Relaxed surfaces of WTiTa6P8 (Cmm2)

Miller indices refer to the conventional cell with roughly a = 6.6 Å, b = 6.6 Å, c = 11.3 Å. A slab's termination, or an adsorbate's site, needn't be the most stable one. Unless it was free, the lattice is the bulk crystal's, which may come from another functional.

A (001) slab (8 P, 6 Ta, 1 Ti and 1 W atoms), relaxed in r2SCAN with the first 8 atoms held:
16
Lattice="4.6801 0 0 -0.0101 4.6801 0 0 0 24.3786" pbc="T T F"
Ta 1.173 1.176 10.257
Ta 3.497 3.505 10.257
P 3.509 1.169 11.212
P 1.161 3.511 11.212
Ta 2.34 0 13.116
Ta -0.005 2.34 13.116
P 0 0 14.061
P 2.335 2.34 14.079
Ti 2.335 2.34 7.544
W 0 0 7.745
P 2.34 0 8.292
P -0.005 2.34 8.292
Ta 3.51 1.167 15.987
Ta 1.16 3.513 15.987
P 1.168 1.171 16.956
P 3.502 3.509 16.956

A (111) slab (24 P, 18 Ta, 3 Ti and 3 W atoms), relaxed in r2SCAN with the first 16 atoms held:
48
Lattice="4.6801 0 0 0.0101 12.2372 0 0 0 26.1095" pbc="T T F"
Ta 3.507 3.039 11.774
Ta 0.005 6.126 11.792
Ta 3.535 9.218 11.787
W 0.01 12.233 11.787
P 2.34 0.838 12.136
P 1.171 3.919 12.146
P 2.345 7.016 12.16
P 1.173 10.098 12.165
Ta 1.173 2.139 13.947
Ta 2.34 5.231 13.954
Ta 1.156 8.311 13.981
Ti 2.345 11.382 13.967
P 3.509 3.025 14.306
P 4.68 6.104 14.315
P 3.517 9.199 14.335
P 4.685 12.18 14.298
P 1.189 11.94 7.542
P 2.341 2.577 7.555
Ta 3.582 4.756 7.625
P 1.215 5.703 7.588
Ta 4.671 7.911 7.649
P 2.356 8.833 7.609
Ta 3.552 11.075 7.665
W 4.647 1.799 7.754
Ti 2.386 0.922 9.573
Ta 1.175 3.932 9.558
Ta 2.366 7.03 9.56
Ta 1.168 10.089 9.591
P 3.499 4.82 10.01
P 0.038 7.897 10.024
P 3.525 10.983 10.044
P 0.048 1.739 10.055
Ta 3.508 1.25 16.134
W 0.02 10.449 16.113
Ta 4.659 4.334 16.154
Ta 3.52 7.416 16.156
P 1.183 2.145 16.467
P 2.31 5.223 16.489
P 1.168 8.314 16.496
P 2.338 11.298 16.453
Ta 1.116 0.373 18.155
Ta 2.348 3.439 18.19
Ta 1.087 6.497 18.205
Ti 2.477 9.567 18.183
P 3.402 1.24 18.737
P 0.06 4.31 18.747
P 0.144 10.402 18.662
P 3.386 7.345 18.751

A (110) slab (24 P, 18 Ta, 3 Ti and 3 W atoms), relaxed in r2SCAN with the first 16 atoms held:
48
Lattice="4.6801 0 0 0 11.3069 0 0 0 27.7758" pbc="T T F"
Ta 3.497 2.802 12.13
P 1.161 3.758 12.137
P 3.507 9.474 12.14
Ta 1.146 8.517 12.153
P 2.33 0.906 13.306
Ta 2.33 5.661 13.306
P 4.67 6.606 13.306
W 4.67 11.302 13.306
Ta 1.163 2.802 14.481
P 3.499 3.758 14.474
Ta 3.514 8.517 14.459
P 1.153 9.474 14.471
Ti 2.325 0.043 15.646
P 4.665 0.906 15.646
Ta 4.665 5.661 15.646
P 2.325 6.625 15.646
P 1.315 3.76 7.311
P 3.578 9.562 7.378
Ta 3.641 2.794 7.681
Ta 1.193 8.625 7.692
P 2.328 0.838 8.442
P 4.663 6.554 8.413
Ta 2.318 5.618 8.688
W 4.662 11.301 8.751
Ta 3.525 8.5 9.735
Ta 1.184 2.794 9.76
P 3.489 3.77 9.834
P 1.135 9.497 9.868
Ti 2.346 0.071 10.94
Ta 0.004 5.69 10.922
P 0.011 0.928 10.988
P 2.34 6.636 10.963
Ta 3.495 2.835 16.847
P 1.162 3.779 16.799
P 3.505 9.492 16.819
Ta 1.142 8.541 16.873
P 2.31 0.923 17.937
P 4.639 6.611 17.933
Ta 2.324 5.648 18.036
W 0.003 11.3 17.996
Ta 1.115 2.798 19.067
Ta 3.474 8.458 19.07
P 3.456 3.705 19.334
P 1.102 9.403 19.298
Ti 2.383 0.075 20.124
Ta 0.091 5.701 20.112
P 0.072 0.946 20.383
P 2.439 6.63 20.477

A (023) slab (40 P, 30 Ta, 5 Ti and 5 W atoms), relaxed in r2SCAN with the first 24 atoms held:
80
Lattice="6.6115 0 0 -3.3058 15.054 0 0 0 26.1341" pbc="T T F"
Ti 0 2.219 11.219
W 3.306 2.184 11.188
Ta -1.653 9.72 11.196
Ta 1.653 9.72 11.196
P 0 6.104 12.427
P 3.306 6.102 12.429
P -1.659 13.677 12.469
P 1.659 13.677 12.469
P 1.653 1.774 13.034
P 4.959 1.774 13.034
Ta 1.645 4.292 13.041
Ta 4.966 4.292 13.041
P 0 9.336 13.064
P 3.306 9.35 13.076
Ta 0 11.849 13.1
Ta 3.306 11.881 13.064
Ti 3.306 0.032 13.708
Ta -1.653 7.533 13.684
Ta 1.653 7.533 13.684
W 3.306 15.05 13.676
P 0 3.915 14.917
P 3.306 3.917 14.915
P -1.646 11.49 14.958
P 1.646 11.49 14.958
P 0 10.367 7.444
P 3.306 10.354 7.438
P 1.616 2.874 7.496
P 4.995 2.874 7.496
P 1.602 6.177 8.029
P 5.01 6.177 8.029
P 0 13.765 8.03
P 3.306 13.76 8.047
Ta 3.306 1.238 8.248
Ta -1.636 8.699 8.217
Ta 1.636 8.699 8.217
Ta 0 1.205 8.265
W 0 4.363 8.712
Ti 3.306 4.448 8.654
Ta -1.652 11.936 8.659
Ta 1.652 11.936 8.659
P 1.663 0.797 10.047
P 4.949 0.797 10.047
P 0 8.277 10.014
P 3.306 8.278 9.997
P 1.654 3.96 10.531
P 4.958 3.96 10.531
Ta 1.656 6.46 10.549
Ta 4.956 6.46 10.549
P 3.306 11.525 10.545
P 0 11.541 10.557
Ta 0 14.049 10.556
Ta 3.306 14.01 10.601
Ta 1.661 2.115 15.505
Ta 4.95 2.115 15.505
P 0 7.113 15.532
P 3.306 7.107 15.541
P -1.65 14.644 15.513
P 1.65 14.644 15.513
Ta 0 9.669 15.594
Ta 3.306 9.674 15.646
Ta 1.657 5.29 16.235
Ta 4.955 5.29 16.235
W 0 12.875 16.172
Ti 3.306 12.9 16.256
P 3.306 1.652 17.388
P 0 1.843 17.353
P -1.612 9.162 17.725
P 1.612 9.162 17.725
Ta 1.519 0.022 17.89
Ta 5.092 0.022 17.89
Ta 0 7.382 17.902
Ta 3.306 7.433 17.904
W 3.306 10.808 18.042
P 3.306 5.001 18.228
P -1.658 12.65 18.235
P 1.658 12.65 18.235
P 0 4.95 18.276
Ti 0 10.873 18.292
Ta 1.715 3.129 18.521
Ta 4.897 3.129 18.521

A (110) slab (48 P, 36 Ta, 6 Ti and 6 W atoms), relaxed in r2SCAN:
96
Lattice="4.6801 0 0 0 22.6137 0 0 0 28.9403" pbc="T T F"
P 2.246 17.953 7.323
P 4.523 12.255 7.369
Ti 2.189 11.425 7.669
Ta 4.587 17.033 7.69
P 1.317 3.72 8.45
P 3.502 9.428 8.472
P 1.208 15.026 8.463
P 3.611 20.836 8.564
Ta 3.539 14.104 8.729
Ta 1.198 19.78 8.739
Ta 1.176 8.571 8.814
Ta 3.648 2.76 8.851
P 2.316 0.801 9.603
P 4.632 6.518 9.55
Ta 2.296 5.586 9.826
W 4.646 11.298 9.779
Ta 2.355 16.969 9.761
P 2.344 12.228 9.872
P 0.046 17.929 9.875
W 4.643 22.606 9.932
Ta 1.167 2.774 10.909
Ta 3.526 8.499 10.868
Ta 1.173 14.15 10.942
Ta 3.534 19.843 10.941
P 3.473 3.751 10.996
P 1.127 9.503 10.988
P 3.506 15.097 10.997
P 1.174 20.789 10.979
Ti 2.335 0.045 12.101
Ta 4.672 5.682 12.051
P 2.327 6.632 12.093
P 4.668 12.234 12.12
P 0 0.919 12.167
Ti 2.332 11.349 12.158
Ta 0.006 16.973 12.175
P 2.343 17.943 12.155
Ta 3.484 2.799 13.301
P 1.149 3.768 13.274
Ta 1.154 8.509 13.307
P 3.515 9.459 13.27
Ta 3.514 14.12 13.32
P 1.179 15.067 13.305
Ta 1.149 19.822 13.344
P 3.515 20.782 13.319
Ta 2.317 5.664 14.443
P 4.659 6.602 14.421
W 4.67 11.299 14.448
P 2.325 0.901 14.464
P 2.335 12.207 14.476
Ta 2.342 16.971 14.497
P 0.001 17.909 14.52
W 4.67 22.606 14.492
Ta 1.145 2.814 15.621
P 3.481 3.76 15.636
Ta 3.511 8.515 15.597
P 1.145 9.476 15.621
Ta 1.176 14.106 15.64
Ta 3.506 19.816 15.634
P 3.511 15.075 15.666
P 1.145 20.766 15.671
Ti 2.328 0.042 16.782
P 4.672 0.927 16.82
Ta 4.654 5.666 16.765
P 2.317 6.636 16.785
Ti 2.325 11.352 16.84
P 4.659 12.225 16.773
P 2.332 17.939 16.848
Ta 4.668 16.989 16.89
P 1.154 3.79 17.943
P 1.187 15.058 17.944
Ta 3.487 2.844 17.998
Ta 1.126 8.536 18
P 3.486 9.482 17.961
Ta 3.493 14.081 18.031
P 3.533 20.81 17.952
Ta 1.134 19.806 18.072
W 0.017 11.299 19.008
P 2.316 0.921 19.069
P 4.614 6.622 19.065
Ta 2.363 16.893 19.115
Ta 2.305 5.663 19.179
W 0.014 22.605 19.162
P 2.344 12.108 19.337
P 0.028 17.825 19.39
Ta 1.012 14.067 20.089
Ta 3.484 19.878 20.126
Ta 1.121 2.797 20.211
Ta 3.461 8.473 20.201
P 1.049 9.529 20.376
P 3.452 3.719 20.477
P 3.343 15.027 20.49
P 1.158 20.735 20.468
Ti 2.471 0.118 21.271
Ta 0.073 5.726 21.251
P 0.136 0.948 21.572
P 2.414 6.646 21.617
